Relaxed structures: C2/c Y2MoO6(100) on P63mc ZnO(11-20)

1 cell of Y2MoO6(100) on 2 of ZnO(11-20), with [001] along [0001]; the film is strained by +2.0% and −2.5% in the plane and +0.6% along its normal. The learned potential PET-MAD placed the film on the substrate, for up to three pairs of terminations. DFT then relaxed up to 6 Å on each side of the interface, with the rest of the substrate held and the rest of the film rigid, and the same atoms of each slab alone.

The interface (12 Mo, 128 O, 24 Y and 56 Zn atoms), relaxed in r2SCAN+rVV10:
220
Lattice="5.2019 0 0 0 11.1961 0 0 0 60.48" pbc="T T F"
O 3.242 0.98 7.81
O 0.642 4.628 7.813
O 3.242 6.578 7.81
O 0.642 10.227 7.813
Zn 5.065 0.711 8.056
Zn 2.465 4.895 8.058
Zn 5.065 6.309 8.056
Zn 2.465 10.493 8.058
O 0.631 1.843 9.432
Zn 2.601 1.911 9.381
Zn 0 3.692 9.379
O 3.232 3.761 9.431
O 0.631 7.442 9.432
Zn 2.601 7.509 9.381
Zn 0 9.29 9.379
O 3.232 9.359 9.431
O 3.218 0.95 11.028
O 0.618 4.651 11.029
O 3.218 6.548 11.028
O 0.618 10.249 11.029
Zn 5.193 0.916 11.062
Zn 2.592 4.683 11.063
Zn 5.193 6.514 11.062
Zn 2.592 10.281 11.063
O 0.627 1.866 12.651
Zn 2.603 1.866 12.651
Zn 0.002 3.732 12.651
O 3.228 3.732 12.651
O 0.627 7.464 12.651
Zn 2.603 7.464 12.651
Zn 0.002 9.33 12.651
O 3.228 9.33 12.651
Zn 0.002 0.933 14.267
O 3.228 0.933 14.267
O 0.627 4.665 14.267
Zn 2.603 4.665 14.267
Zn 0.002 6.531 14.267
O 3.228 6.531 14.267
O 0.627 10.263 14.267
Zn 2.603 10.263 14.267
O 0.627 1.866 15.883
Zn 2.603 1.866 15.883
Zn 0.002 3.732 15.883
O 3.228 3.732 15.883
O 0.627 7.464 15.883
Zn 2.603 7.464 15.883
Zn 0.002 9.33 15.883
O 3.228 9.33 15.883
Zn 0.002 0.933 17.499
O 3.228 0.933 17.499
O 0.627 4.665 17.499
Zn 2.603 4.665 17.499
Zn 0.002 6.531 17.499
O 3.228 6.531 17.499
O 0.627 10.263 17.499
Zn 2.603 10.263 17.499
O 0.627 1.866 19.115
Zn 2.603 1.866 19.115
Zn 0.002 3.732 19.115
O 3.228 3.732 19.115
O 0.627 7.464 19.115
Zn 2.603 7.464 19.115
Zn 0.002 9.33 19.115
O 3.228 9.33 19.115
Zn 0.002 0.933 20.731
O 3.228 0.933 20.731
O 0.627 4.665 20.731
Zn 2.603 4.665 20.731
Zn 0.002 6.531 20.731
O 3.228 6.531 20.731
O 0.627 10.263 20.731
Zn 2.603 10.263 20.731
O 0.627 1.866 22.347
Zn 2.603 1.866 22.347
Zn 0.002 3.732 22.347
O 3.228 3.732 22.347
O 0.627 7.464 22.347
Zn 2.603 7.464 22.347
Zn 0.002 9.33 22.347
O 3.228 9.33 22.347
O 3.242 6.508 23.926
O 0.641 10.286 23.926
O 3.238 0.943 23.961
Zn 0.013 0.951 23.985
Zn 2.613 4.647 23.985
O 0.637 4.655 23.961
Zn 0.01 6.517 23.956
Zn 2.611 10.277 23.956
Zn 2.606 7.476 25.501
Zn 0.005 9.318 25.501
O 0.625 1.868 25.623
Zn 2.598 1.871 25.564
O 3.226 3.731 25.623
Zn 5.199 3.728 25.564
O 0.635 7.457 25.57
O 3.236 9.337 25.57
O 3.266 6.469 27.041
O 0.665 10.325 27.041
O 3.244 0.973 27.182
O 0.643 4.625 27.182
Zn 0.026 6.496 27.199
Zn 2.627 10.298 27.199
Zn 0.019 0.963 27.282
Zn 2.62 4.635 27.282
Zn 2.599 7.434 28.578
Zn 5.2 9.36 28.577
Zn 2.615 1.915 28.797
Zn 0.013 3.684 28.798
O 0.66 7.539 28.761
O 3.261 9.255 28.761
O 0.671 1.846 28.979
O 3.272 3.753 28.979
O 3.376 6.229 29.898
O 0.775 10.565 29.899
O 3.635 0.797 29.967
O 1.035 4.801 29.968
Mo 0.058 0.851 30.83
Mo 2.659 4.749 30.831
Y 0.117 6.924 30.902
Y 2.718 9.871 30.902
O 0.281 2.402 31.68
O 2.881 3.196 31.681
O 1.457 8.379 31.942
O 4.058 8.417 31.941
O 1.564 5.621 32.109
O 4.164 11.175 32.109
O 1.46 0.119 32.164
O 4.061 5.48 32.165
Y 2.819 1.306 33.377
Y 0.219 4.296 33.38
Y 2.737 7.2 33.366
Y 0.137 9.595 33.364
O 4.564 2.427 34.573
O 1.964 3.174 34.576
O 1.423 5.74 34.605
O 4.026 11.059 34.605
O 4.129 8.198 34.788
O 1.528 8.6 34.788
O 1.367 0.361 35.042
O 3.966 5.239 35.044
Mo 5.165 1.228 35.787
Mo 2.565 4.371 35.791
Y 0.333 7.083 36
Y 2.936 9.714 35.998
O 3.94 0.537 36.941
O 1.34 5.064 36.94
O 0.775 2.211 37.052
O 3.377 3.387 37.053
O 2.049 7.803 37.505
O 4.649 8.993 37.501
O 4.089 6.132 37.614
O 1.486 10.666 37.618
Y 2.491 1.486 38.558
Y 5.092 4.115 38.557
Mo 2.864 6.823 38.77
Mo 0.26 9.973 38.766
O 1.453 5.969 39.506
O 4.055 10.83 39.506
O 3.917 2.581 39.742
O 1.315 3.022 39.741
O 3.509 8.005 39.944
O 0.907 8.795 39.943
O 1.401 0.176 40.041
O 3.998 5.429 40.037
Y 0.055 1.606 41.175
Y 2.658 3.993 41.171
Y 0.057 6.886 41.173
Y 2.657 9.915 41.172
O 3.911 0.177 42.305
O 1.317 5.427 42.307
O 1.806 8.005 42.4
O 4.407 8.794 42.399
O 1.398 2.581 42.605
O 3.999 3.022 42.603
O 3.864 5.972 42.839
O 1.258 10.827 42.841
Mo 2.452 6.826 43.576
Mo 5.054 9.969 43.581
Y 2.822 1.485 43.789
Y 0.223 4.116 43.787
O 1.227 6.135 44.73
O 3.829 10.662 44.729
O 3.264 7.808 44.841
O 0.664 8.985 44.842
O 4.538 2.204 45.294
O 1.937 3.395 45.29
O 1.376 0.534 45.403
O 3.975 5.068 45.407
Y 4.98 7.084 46.347
Y 2.38 9.713 46.346
Mo 0.151 1.225 46.56
Mo 2.749 4.375 46.555
O 3.942 0.371 47.295
O 1.342 5.232 47.295
O 1.212 8.193 47.556
O 3.813 8.606 47.556
O 0.78 2.426 47.728
O 3.38 3.177 47.726
O 3.887 5.767 47.841
O 1.284 11.035 47.838
Y 5.164 9.614 48.948
Y 2.516 1.371 48.994
Y 5.115 4.235 48.995
Y 2.562 7.185 48.95
O 1.105 5.822 49.896
O 3.703 10.977 49.894
O 4.237 2.368 50.269
O 1.636 3.236 50.268
O 3.822 8.229 50.531
O 1.221 8.57 50.523
O 1.158 0.324 50.735
O 3.759 5.279 50.738
Y 0.105 6.87 51.35
Y 2.706 9.928 51.349
Mo 4.998 1.279 51.536
Mo 2.395 4.325 51.537
O 4.037 0.154 52.549
O 1.436 5.452 52.55
O 0.59 2.266 52.653
O 3.191 3.339 52.651

The strained slab of C2/c Y2MoO6(100) alone (12 Mo, 72 O and 24 Y atoms), relaxed in r2SCAN+rVV10:
108
Lattice="5.2019 0 0 0 11.1961 0 0 0 36" pbc="T T F"
O 4.73 2.292 6.533
O 2.129 3.315 6.534
O 1.269 0.17 6.65
O 3.87 5.437 6.65
Mo 0.303 1.294 7.655
Mo 2.904 4.312 7.655
Y 5.183 6.87 7.836
Y 2.582 9.931 7.836
O 4.138 0.335 8.442
O 1.537 5.271 8.443
O 1.467 8.231 8.652
O 4.068 8.571 8.651
O 1.069 2.373 8.923
O 3.67 3.232 8.923
O 4.199 5.825 9.306
O 1.599 10.976 9.306
Y 2.8 1.372 10.191
Y 0.199 4.234 10.193
Y 2.735 7.195 10.231
Y 0.135 9.604 10.23
O 1.434 5.759 11.338
O 4.036 11.042 11.338
O 4.535 2.43 11.444
O 1.934 3.174 11.447
O 4.098 8.192 11.62
O 1.497 8.608 11.621
O 1.375 0.365 11.934
O 3.975 5.237 11.935
Mo 5.164 1.229 12.617
Mo 2.564 4.372 12.622
Y 0.332 7.084 12.83
Y 2.935 9.716 12.828
O 3.939 0.538 13.771
O 1.339 5.065 13.77
O 0.774 2.212 13.882
O 3.377 3.388 13.884
O 2.049 7.804 14.335
O 4.649 8.994 14.332
O 4.088 6.133 14.444
O 1.485 10.667 14.448
Y 2.49 1.487 15.388
Y 5.092 4.116 15.387
Mo 2.864 6.824 15.601
Mo 0.259 9.974 15.596
O 1.452 5.97 16.336
O 4.054 10.831 16.337
O 3.916 2.582 16.573
O 1.315 3.023 16.571
O 3.508 8.007 16.775
O 0.906 8.796 16.774
O 1.401 0.177 16.872
O 3.998 5.43 16.868
Y 0.054 1.607 18.006
Y 2.657 3.994 18.002
Y 0.057 6.887 18.004
Y 2.656 9.917 18.003
O 3.91 0.178 19.136
O 1.316 5.428 19.137
O 1.805 8.006 19.231
O 4.406 8.795 19.23
O 1.397 2.583 19.435
O 3.998 3.023 19.434
O 3.863 5.973 19.669
O 1.257 10.828 19.671
Mo 2.451 6.827 20.406
Mo 5.053 9.97 20.411
Y 2.821 1.486 20.62
Y 0.222 4.117 20.617
O 1.226 6.136 21.561
O 3.828 10.663 21.56
O 3.263 7.81 21.671
O 0.664 8.986 21.673
O 4.538 2.206 22.125
O 1.936 3.396 22.121
O 1.375 0.535 22.234
O 3.974 5.069 22.238
Y 4.979 7.085 23.178
Y 2.379 9.714 23.177
Mo 0.151 1.226 23.39
Mo 2.748 4.376 23.385
O 3.941 0.372 24.125
O 1.341 5.233 24.126
O 1.212 8.194 24.386
O 3.812 8.607 24.387
O 0.779 2.427 24.559
O 3.38 3.179 24.557
O 3.886 5.768 24.672
O 1.283 11.036 24.669
Y 2.515 1.372 25.824
Y 5.114 4.236 25.825
Y 2.561 7.186 25.781
Y 5.163 9.615 25.779
O 1.104 5.823 26.726
O 3.703 10.978 26.725
O 4.237 2.369 27.099
O 1.635 3.237 27.098
O 3.821 8.231 27.361
O 1.22 8.571 27.353
O 1.157 0.325 27.566
O 3.758 5.28 27.569
Y 0.104 6.872 28.18
Y 2.705 9.93 28.18
Mo 4.998 1.28 28.366
Mo 2.394 4.326 28.367
O 4.036 0.155 29.379
O 1.436 5.453 29.381
O 0.589 2.267 29.483
O 3.19 3.34 29.482
